Relaxed crystal structures

USbSe (P4/nmm), relaxed in r2SCAN+rVV10:
{"group": "P4/nmm", "origin": 2, "cell": {"a": 4.192, "c": 8.842}, "sites": [["U", "2c", 0.25, 0.25, 0.2902], ["Sb", "2a", 0.75, 0.25, 0], ["Se", "2c", 0.25, 0.25, 0.6293]]}

UOSe (P4/nmm), relaxed in r2SCAN+rVV10:
{"group": "P4/nmm", "origin": 2, "cell": {"a": 3.922, "c": 6.94}, "sites": [["U", "2c", 0.25, 0.25, 0.1848], ["O", "2a", 0.75, 0.25, 0], ["Se", "2c", 0.25, 0.25, 0.6341]]}

NbOS (P4/nmm), relaxed in r2SCAN+rVV10:
{"group": "P4/nmm", "origin": 2, "cell": {"a": 3.375, "c": 6.813}, "sites": [["Nb", "2c", 0.25, 0.25, 0.1911], ["O", "2a", 0.75, 0.25, 0], ["S", "2c", 0.25, 0.25, 0.6422]]}

TiOS (P4/nmm), relaxed in r2SCAN+rVV10:
{"group": "P4/nmm", "origin": 2, "cell": {"a": 3.41, "c": 6.035}, "sites": [["Ti", "2c", 0.25, 0.25, 0.1922], ["O", "2a", 0.75, 0.25, 0], ["S", "2c", 0.25, 0.25, 0.6244]]}

NbON (P4/nmm), relaxed in r2SCAN+rVV10:
{"group": "P4/nmm", "origin": 2, "cell": {"a": 3.894, "c": 4.644}, "sites": [["Nb", "2c", 0.25, 0.25, 0.1728], ["N", "2a", 0.75, 0.25, 0], ["O", "2c", 0.25, 0.25, 0.5475]]}
